Relaxed surfaces of GaFe8 (R-3)

Miller indices refer to the conventional cell with roughly a = 7.0 Å, c = 7.5 Å. A slab's termination, or an adsorbate's site, needn't be the most stable one. Unless it was free, the lattice is the bulk crystal's, which may come from another functional.

A (13-41) slab (56 Fe and 7 Ga atoms, net moment 149.9 μB), relaxed in r2SCAN with the first 23 atoms held:
63
Lattice="6.4437 0 0 -1.9902 10.0909 0 0 0 25.4686" pbc="T T F"
Fe 2.565 5.401 10.71
Fe 2.574 8.291 10.908
Fe 4.485 1.043 11.057
Fe 4.495 3.933 11.256
Fe 4.504 6.78 11.413
Fe 4.474 9.7 11.6
Ga 0 2.451 11.807
Fe -0.02 5.292 12.014
Fe -0.05 8.212 12.201
Fe 1.949 0.968 12.358
Fe 1.958 3.859 12.556
Fe 1.879 6.701 12.705
Fe 1.889 9.591 12.904
Fe 3.888 2.347 13.061
Fe 3.858 5.268 13.248
Ga 3.838 8.109 13.455
Fe 5.808 0.859 13.662
Fe -0.666 3.779 13.849
Fe -0.657 6.626 14.006
Fe -0.648 9.517 14.204
Fe 1.263 2.268 14.353
Fe 1.273 5.158 14.552
Fe 1.282 8.005 14.709
Fe 3.767 8.565 7.189
Fe 5.745 1.312 7.351
Fe -0.717 4.182 7.516
Fe -0.711 7.049 7.692
Fe -0.77 9.924 7.805
Fe 1.209 2.691 8.009
Fe 1.251 5.525 8.099
Fe 1.286 8.489 8.275
Ga 3.25 1.237 8.386
Fe 3.235 4.07 8.672
Fe 3.165 6.963 8.881
Fe 3.17 9.837 9.08
Fe 5.178 2.627 9.265
Fe 5.108 5.467 9.429
Fe -1.335 8.359 9.603
Fe 0.672 1.125 9.782
Fe 0.648 4.05 9.952
Ga 0.624 6.892 10.172
Fe 0.608 9.721 10.343
Fe 2.573 2.557 10.528
Fe 3.235 0.836 14.91
Ga 3.213 3.679 15.12
Fe 3.192 6.505 15.318
Fe 3.167 9.436 15.48
Fe 5.169 2.201 15.647
Fe 5.169 5.101 15.849
Fe -1.343 7.949 15.989
Fe 0.662 0.72 16.185
Fe 0.717 3.553 16.322
Fe 0.615 6.556 16.595
Ga 0.597 9.318 16.857
Fe 2.566 2.029 16.98
Fe 2.507 5.052 17.214
Fe 2.64 7.879 17.271
Fe 4.627 0.625 17.459
Fe 4.494 3.477 17.599
Fe 4.55 6.428 17.785
Fe 4.562 9.255 17.923
Fe 0.054 2.091 18.066
Ga 0.048 4.823 18.3

A (21-34) slab (64 Fe and 8 Ga atoms, net moment 171.2 μB), relaxed in r2SCAN:
72
Lattice="4.7692 0 0 0.8321 15.4486 0 0 0 26.2471" pbc="T T F"
Fe 2.349 14.391 7.191
Fe 3.198 11.809 7.514
Fe 4.039 9.118 7.855
Fe 4.826 15.246 7.897
Ga 4.811 6.429 8.103
Fe 0.943 12.672 8.215
Fe 0.989 3.892 8.415
Fe 1.773 10.031 8.504
Fe 1.795 0.908 8.646
Fe 2.558 7.326 8.829
Fe 3.496 13.625 9.04
Fe 3.454 4.569 9.154
Ga 4.286 1.954 9.274
Fe 4.376 10.903 9.368
Fe 0.476 8.263 9.727
Fe 1.328 14.595 9.79
Fe 1.337 5.557 10.007
Fe 2.119 2.819 10.243
Fe 2.218 11.836 10.167
Fe 3.044 9.149 10.477
Fe 3.06 0.067 10.598
Fe 3.894 6.438 10.776
Ga 4.79 12.782 10.993
Fe 4.768 3.743 11.082
Fe 0.918 10.094 11.31
Fe 0.866 1.01 11.363
Fe 1.798 7.367 11.624
Fe 2.577 13.728 11.762
Fe 2.605 4.65 11.881
Fe 3.488 10.952 12.139
Fe 3.468 1.912 12.154
Ga 4.363 8.28 12.435
Fe 5.208 14.679 12.572
Fe 0.467 5.599 12.687
Fe 1.339 11.911 12.937
Fe 1.344 2.832 12.978
Fe 2.182 0.132 13.31
Fe 2.177 9.211 13.269
Fe 3.054 6.444 13.561
Fe 3.915 12.813 13.675
Ga 3.927 3.762 13.812
Fe 4.802 1.091 14.108
Fe 4.822 10.131 14.093
Fe 0.916 7.393 14.367
Fe 1.776 13.764 14.485
Fe 1.723 4.676 14.623
Fe 2.603 1.949 14.938
Fe 2.655 11.033 14.884
Fe 3.523 8.3 15.165
Ga 4.332 14.71 15.254
Fe 4.396 5.605 15.471
Fe 5.231 11.976 15.649
Fe 0.477 2.893 15.77
Fe 1.402 9.224 16.004
Fe 1.303 0.207 16.08
Fe 2.184 6.485 16.24
Fe 3.045 3.78 16.52
Fe 3.025 12.897 16.457
Fe 3.915 1.14 16.88
Ga 4.004 10.089 16.973
Fe 4.836 7.474 17.093
Fe 0.857 13.867 17.207
Fe 0.963 4.716 17.418
Fe 1.726 11.134 17.601
Fe 1.749 2.012 17.743
Fe 2.532 8.151 17.832
Fe 3.41 14.82 18.032
Ga 3.479 5.614 18.145
Fe 4.251 2.925 18.392
Fe 4.296 12.246 18.35
Fe 0.323 0.234 18.733
Fe 2.004 13.1 19.057

A (3-1-24) slab (64 Fe and 8 Ga atoms, net moment 170.2 μB), relaxed in r2SCAN with the first 27 atoms held:
72
Lattice="4.7692 0 0 -0.8321 15.4486 0 0 0 25.6231" pbc="T T F"
Fe 0.485 3.527 10.637
Fe 2.634 2.303 10.829
Fe 0.055 1.102 10.917
Fe 1.372 15.328 11.109
Fe 3.548 14.155 11.281
Fe 0.902 12.913 11.433
Ga 3.105 11.689 11.6
Fe 0.539 10.464 11.767
Fe 2.662 9.223 11.919
Fe 0.069 8.05 12.091
Fe 2.218 6.826 12.283
Fe 4.408 5.625 12.372
Fe 1.788 4.402 12.563
Fe 3.965 3.229 12.736
Fe 1.318 1.988 12.888
Ga 3.521 0.763 13.055
Fe 0.122 14.987 13.222
Fe 2.246 13.746 13.374
Fe -0.347 12.573 13.546
Fe 1.802 11.349 13.737
Fe 3.992 10.148 13.826
Fe 1.372 8.925 14.018
Fe 3.548 7.752 14.19
Fe 0.902 6.511 14.342
Ga 3.105 5.286 14.509
Fe 0.539 4.061 14.676
Fe 2.662 2.82 14.828
Ga 3.516 13.634 7.235
Fe 1.175 14.815 7.212
Fe 0.987 12.406 7.47
Fe 3.115 11.123 7.609
Fe 0.521 9.965 7.77
Fe 0.061 7.549 8.019
Fe 2.653 8.727 7.961
Fe 2.156 6.284 8.196
Fe 4.361 5.157 8.421
Ga 3.949 2.653 8.61
Fe 1.719 3.898 8.583
Fe 1.397 1.378 8.849
Fe 3.536 0.186 8.959
Fe 0.078 14.463 9.221
Fe 2.24 13.247 9.391
Fe -0.345 12.033 9.475
Fe 1.797 10.805 9.651
Fe 3.966 9.631 9.825
Fe 1.316 8.393 9.974
Ga 3.51 7.168 10.161
Fe 0.949 5.955 10.305
Fe 3.074 4.701 10.452
Fe 0.069 1.654 15.006
Fe 2.214 0.411 15.198
Fe 3.569 14.662 15.284
Fe 0.963 13.431 15.473
Fe 3.137 12.256 15.662
Fe 0.495 11.008 15.805
Ga 2.699 9.79 15.949
Fe 0.129 8.575 16.133
Fe 2.253 7.318 16.271
Fe 4.429 6.16 16.417
Fe 3.977 3.741 16.75
Fe 1.765 4.918 16.687
Fe 1.359 2.496 16.923
Fe 3.538 1.33 17.059
Fe 0.885 0.083 17.186
Fe -0.281 13.042 17.53
Ga 2.275 14.305 17.516
Fe 1.858 11.78 17.694
Fe 4.06 10.655 17.91
Fe 3.579 8.165 18.15
Fe 1.383 9.38 18.1
Fe 0.999 6.924 18.267
Fe 3.31 5.749 18.423

A (32-51) slab (64 Fe and 8 Ga atoms, net moment 172.4 μB), relaxed in r2SCAN:
72
Lattice="4.7692 0 0 -2.0802 16.3568 0 0 0 24.9205" pbc="T T F"
Fe 3.349 4.818 7.178
Fe 2.991 0.108 7.324
Fe 0.022 6.847 7.546
Fe 0.428 11.772 7.465
Ga 4.309 2.325 7.625
Fe 1.742 13.97 7.866
Fe 1.19 9.221 8.002
Fe 0.907 4.415 8.109
Fe -1.614 16.079 8.211
Fe 2.646 11.276 8.414
Fe 2.24 6.493 8.573
Fe 1.823 1.8 8.66
Fe -0.766 13.382 8.799
Ga 3.518 8.662 8.893
Fe 3.067 3.854 9.255
Fe 0.487 15.443 9.355
Fe 0.059 10.7 9.513
Fe -0.387 5.93 9.641
Fe 3.91 1.133 9.818
Fe 1.369 12.766 9.914
Fe 0.951 8.013 10.074
Fe 0.499 3.224 10.225
Ga 2.702 14.845 10.417
Fe 2.237 10.116 10.567
Fe 1.744 5.332 10.708
Fe 1.315 0.59 10.854
Fe -1.233 12.217 10.976
Fe 3.083 7.398 11.171
Fe 2.628 2.621 11.333
Fe 0.127 14.232 11.491
Fe -0.356 9.457 11.602
Ga 3.939 4.712 11.795
Fe 1.379 16.346 11.957
Fe 0.898 11.572 12.058
Fe 0.475 6.821 12.242
Fe 0.036 2.077 12.354
Fe 2.237 13.62 12.567
Fe 1.798 8.877 12.679
Fe 1.375 4.126 12.863
Fe -1.186 15.708 12.964
Ga 3.103 10.985 13.125
Fe 2.629 6.241 13.319
Fe 2.146 1.465 13.43
Fe -0.356 13.076 13.588
Fe -0.81 8.3 13.75
Fe 3.506 3.48 13.945
Fe 0.958 15.107 14.067
Fe 0.529 10.366 14.213
Fe 0.036 5.582 14.353
Ga 4.34 0.852 14.503
Fe 1.774 12.474 14.696
Fe 1.322 7.685 14.846
Fe 0.904 2.932 15.007
Fe -1.637 14.564 15.103
Fe 2.66 9.768 15.28
Fe 2.213 4.998 15.408
Fe 1.786 0.254 15.565
Fe -0.794 11.843 15.665
Ga 3.524 7.036 16.027
Fe 3.039 2.315 16.121
Fe 0.033 9.204 16.347
Fe 0.45 13.898 16.261
Fe -0.373 4.421 16.507
Fe 1.807 15.975 16.709
Fe 1.366 11.283 16.811
Fe 1.083 6.477 16.918
Fe 0.531 1.728 17.055
Ga 2.733 13.373 17.296
Fe 2.251 8.851 17.375
Fe 1.845 3.925 17.456
Fe -0.718 15.589 17.597
Fe -1.076 10.879 17.742

A (3-1-24) slab (64 Fe and 8 Ga atoms, net moment 170.2 μB), relaxed in r2SCAN with the first 27 atoms held:
72
Lattice="4.7692 0 0 -0.8321 15.4486 0 0 0 25.6081" pbc="T T F"
Fe 3.05 4.183 10.662
Fe 0.471 2.982 10.75
Fe 2.62 1.759 10.942
Fe 0.027 0.586 11.114
Fe 1.318 14.793 11.266
Ga 3.521 13.569 11.433
Fe 0.955 12.344 11.6
Fe 3.078 11.103 11.752
Fe 0.485 9.93 11.924
Fe 2.634 8.706 12.116
Fe 0.055 7.505 12.205
Fe 2.204 6.282 12.396
Fe 4.381 5.109 12.568
Fe 1.734 3.868 12.721
Ga 3.937 2.643 12.888
Fe 1.371 1.418 13.055
Fe 3.494 0.177 13.207
Fe 0.069 14.453 13.379
Fe 2.218 13.229 13.57
Fe -0.361 12.028 13.659
Fe 1.788 10.805 13.851
Fe 3.965 9.632 14.023
Fe 1.318 8.391 14.175
Ga 3.521 7.166 14.342
Fe 0.955 5.941 14.509
Fe 3.078 4.7 14.661
Fe 0.485 3.527 14.833
Ga 4.704 0.031 7.165
Fe 1.443 14.427 7.345
Fe 3.487 13.019 7.461
Fe 0.939 11.89 7.591
Fe 3.055 10.611 7.795
Fe 0.473 9.452 7.85
Fe 2.56 8.17 8.028
Fe 0.001 7.052 8.253
Fe 2.128 5.79 8.423
Ga 4.34 4.533 8.452
Fe 1.801 3.305 8.728
Fe 3.942 2.03 8.795
Fe 1.365 0.908 8.996
Fe 0.087 13.924 9.309
Fe 2.659 15.126 9.266
Fe 2.208 12.683 9.487
Fe -0.388 11.516 9.652
Fe 1.728 10.276 9.808
Ga 3.922 9.055 9.99
Fe 1.358 7.838 10.139
Fe 3.487 6.588 10.285
Fe 0.893 5.409 10.474
Fe 2.636 2.302 15.038
Fe 0.055 1.104 15.123
Fe 1.382 15.319 15.305
Fe 3.558 14.143 15.496
Fe 0.913 12.888 15.638
Ga 3.121 11.678 15.782
Fe 0.543 10.449 15.974
Fe 2.664 9.218 16.112
Fe 0.071 8.033 16.29
Fe 2.206 6.809 16.423
Fe 4.365 5.594 16.602
Fe 1.794 4.418 16.775
Fe 3.947 3.205 16.936
Fe 1.325 1.998 17.032
Ga 3.53 0.733 17.346
Fe 0.149 14.942 17.355
Fe 2.272 13.673 17.526
Fe -0.289 12.544 17.749
Fe 1.8 11.277 17.923
Fe 3.974 10.09 17.983
Fe 1.364 8.838 18.187
Fe 3.568 7.615 18.257
Fe 1.066 6.402 18.404

A (40-41) slab (56 Fe and 7 Ga atoms, net moment 150.6 μB), relaxed in r2SCAN with the first 24 atoms held:
63
Lattice="7.0326 0 0 3.5163 10.2109 0 0 0 24.4208" pbc="T T F"
Fe 2.323 4.101 10.408
Fe 7.033 3.251 10.553
Fe 2.332 1.638 10.849
Fe 4.7 2.429 10.752
Fe 7.033 0.815 11.048
Fe 8.226 10.176 11.193
Fe 5.893 9.404 11.382
Ga 3.516 8.566 11.547
Fe 8.172 7.729 11.711
Fe 5.84 6.956 11.9
Fe 3.516 6.106 12.046
Fe 8.217 5.284 12.244
Fe 5.848 4.493 12.341
Fe 3.516 3.671 12.54
Fe 1.193 2.821 12.686
Fe 5.893 2.049 12.874
Ga 3.516 1.211 13.039
Fe 1.139 0.373 13.204
Fe 9.356 9.812 13.392
Fe 7.033 8.962 13.538
Fe 4.7 8.14 13.736
Fe 9.365 7.349 13.833
Fe 7.033 6.526 14.032
Fe 4.709 5.676 14.178
Ga 0.1 0.015 7.161
Fe 8.259 9.342 7.323
Fe 5.825 8.725 7.496
Fe 3.508 7.752 7.65
Fe 8.222 6.906 7.809
Fe 5.828 6.203 7.862
Fe 3.547 5.33 8.104
Fe 8.261 4.433 8.215
Fe 5.913 3.773 8.449
Ga 3.519 2.843 8.486
Fe 1.118 1.926 8.66
Fe 5.788 1.269 8.867
Fe 3.475 0.409 9.038
Fe 4.694 9.775 9.314
Fe 9.35 9.001 9.388
Fe 7.025 8.182 9.544
Fe 4.713 7.317 9.72
Fe 2.377 6.543 9.889
Ga 7.038 5.717 10.066
Fe 4.663 4.875 10.22
Fe 2.367 4.898 14.368
Ga 7.02 4.059 14.511
Fe 4.649 3.235 14.691
Fe 2.308 2.443 14.874
Fe 7.029 1.586 15.018
Fe 4.7 0.775 15.177
Fe 5.89 10.192 15.351
Fe 3.569 9.37 15.563
Fe 8.232 8.553 15.706
Fe 5.904 7.759 15.849
Fe 8.128 6.023 16.145
Ga 3.489 6.918 16.112
Fe 5.803 5.311 16.385
Fe 3.477 4.408 16.481
Fe 8.214 3.588 16.712
Fe 5.818 2.83 16.771
Fe 3.48 1.949 16.9
Fe 1.078 1.107 17.095
Fe 5.715 0.403 17.212

A (4-1-32) slab (56 Fe and 7 Ga atoms, net moment 151.1 μB), relaxed in r2SCAN:
63
Lattice="4.7692 0 0 1.6641 14.5868 0 0 0 24.6746" pbc="T T F"
Fe 0.451 0.668 7.23
Fe 1.822 2.727 7.332
Fe 3.071 4.858 7.47
Fe 4.428 6.898 7.62
Ga 5.674 9.064 7.759
Fe 2.22 11.176 7.93
Fe 3.555 13.258 8.042
Fe 2.955 0.821 8.335
Fe 4.309 2.868 8.362
Fe 0.84 4.946 8.591
Fe 2.132 7.034 8.667
Fe 3.369 9.181 8.826
Fe 4.721 11.233 9.018
Ga 6.011 13.426 9.038
Fe 0.842 1.051 9.49
Fe 2.185 3.152 9.652
Fe 3.441 5.279 9.787
Fe 4.753 7.381 9.908
Fe 1.306 9.488 10.168
Fe 2.584 11.614 10.225
Fe 3.86 13.73 10.417
Fe 3.439 1.267 10.685
Ga 4.746 3.407 10.852
Fe 1.294 5.553 10.991
Fe 2.617 7.623 11.127
Fe 3.882 9.75 11.288
Fe 5.178 11.858 11.388
Fe 1.705 13.978 11.618
Fe 1.296 1.523 11.88
Fe 2.541 3.661 12.056
Fe 3.866 5.729 12.183
Ga 5.185 7.885 12.337
Fe 1.735 10.041 12.492
Fe 3.061 12.109 12.618
Fe 4.305 14.247 12.795
Fe 3.896 1.792 13.057
Fe 5.193 3.912 13.287
Fe 1.719 6.02 13.387
Fe 2.984 8.147 13.548
Fe 4.307 10.216 13.684
Ga 5.625 12.363 13.823
Fe 2.163 14.503 13.99
Fe 1.741 2.04 14.258
Fe 3.017 4.156 14.45
Fe 4.295 6.282 14.506
Fe 5.618 8.389 14.767
Fe 2.16 10.491 14.888
Fe 3.417 12.618 15.023
Fe 3.096 0.132 15.185
Ga 4.36 2.344 15.636
Fe 0.88 4.537 15.657
Fe 2.232 6.589 15.849
Fe 3.469 8.735 16.008
Fe 4.761 10.824 16.084
Fe 0.982 0.362 16.34
Fe 6.062 12.902 16.313
Fe 2.046 2.512 16.633
Fe 3.381 4.594 16.745
Ga 4.696 6.706 16.916
Fe 1.173 8.872 17.054
Fe 2.53 10.912 17.205
Fe 3.779 13.043 17.342
Fe 3.486 0.515 17.445

A (10-11) slab (24 Fe and 3 Ga atoms, net moment 63.6 μB), relaxed in r2SCAN with the first 9 atoms held:
27
Lattice="4.7692 0 0 -0.416 4.751 0 0 0 27.7937" pbc="T T F"
Ga 3.937 4.297 11.799
Fe 1.371 3.182 12.333
Fe 3.494 2.047 12.858
Fe 0.901 0.983 13.381
Fe 2.634 4.628 13.938
Fe 0.055 3.512 14.39
Fe 2.204 2.406 14.947
Fe 4.381 1.342 15.47
Fe 1.734 0.207 15.995
Ga 4.682 0.032 7.178
Fe 1.83 3.786 7.65
Fe 3.942 2.464 8.111
Fe 1.389 1.465 8.587
Fe 3.478 0.34 9.264
Fe 0.49 3.965 9.659
Fe 2.618 2.846 10.215
Fe 0.04 1.802 10.74
Fe 2.146 0.663 11.276
Ga 3.529 3.847 16.513
Fe 0.945 2.716 17.068
Fe 3.084 1.594 17.59
Fe 0.491 0.524 18.13
Fe 2.225 4.149 18.623
Fe 4.38 3.036 19.191
Fe 1.825 1.957 19.708
Fe 4 0.721 20.148
Fe 1.115 4.416 20.619
